Relaxed crystal structures

PrMg3 (Fm-3m), relaxed in r2SCAN:
{"group": "Fm-3m", "cell": {"a": 7.423}, "sites": [["Pr", "4a", 0, 0, 0], ["Mg", "8c", 0.25, 0.25, 0.25], ["Mg", "4b", 0.5, 0.5, 0.5]]}

YMg3 (Fm-3m), relaxed in PBEsol:
{"group": "Fm-3m", "cell": {"a": 7.256}, "sites": [["Y", "4a", 0, 0, 0], ["Mg", "8c", 0.25, 0.25, 0.25], ["Mg", "4b", 0.5, 0.5, 0.5]]}

ScMg3 (Fm-3m), relaxed in r2SCAN:
{"group": "Fm-3m", "cell": {"a": 7.097}, "sites": [["Sc", "4a", 0, 0, 0], ["Mg", "8c", 0.25, 0.25, 0.25], ["Mg", "4b", 0.5, 0.5, 0.5]]}

Sc2MgAl (Fm-3m), relaxed in r2SCAN:
{"group": "Fm-3m", "cell": {"a": 6.924}, "sites": [["Mg", "4a", 0, 0, 0], ["Sc", "8c", 0.25, 0.25, 0.25], ["Al", "4b", 0.5, 0.5, 0.5]]}

ScMg2Al (Fm-3m), relaxed in r2SCAN:
{"group": "Fm-3m", "cell": {"a": 6.849}, "sites": [["Sc", "4a", 0, 0, 0], ["Mg", "8c", 0.25, 0.25, 0.25], ["Al", "4b", 0.5, 0.5, 0.5]]}

Sc2MgBe (Fm-3m), relaxed in r2SCAN:
{"group": "Fm-3m", "cell": {"a": 6.771}, "sites": [["Mg", "4a", 0, 0, 0], ["Sc", "8c", 0.25, 0.25, 0.25], ["Be", "4b", 0.5, 0.5, 0.5]]}

ScMgAl2 (Fm-3m), relaxed in r2SCAN:
{"group": "Fm-3m", "cell": {"a": 6.699}, "sites": [["Sc", "4a", 0, 0, 0], ["Al", "8c", 0.25, 0.25, 0.25], ["Mg", "4b", 0.5, 0.5, 0.5]]}

Sc2MgAl (Cmcm), relaxed in r2SCAN:
{"group": "Cmcm", "cell": {"a": 6.897, "b": 9.883, "c": 4.912}, "sites": [["Mg", "4c", 0, 0.1271, 0.25], ["Al", "4c", 0, 0.6406, 0.25], ["Sc", "8g", 0.2393, 0.382, 0.25]]}
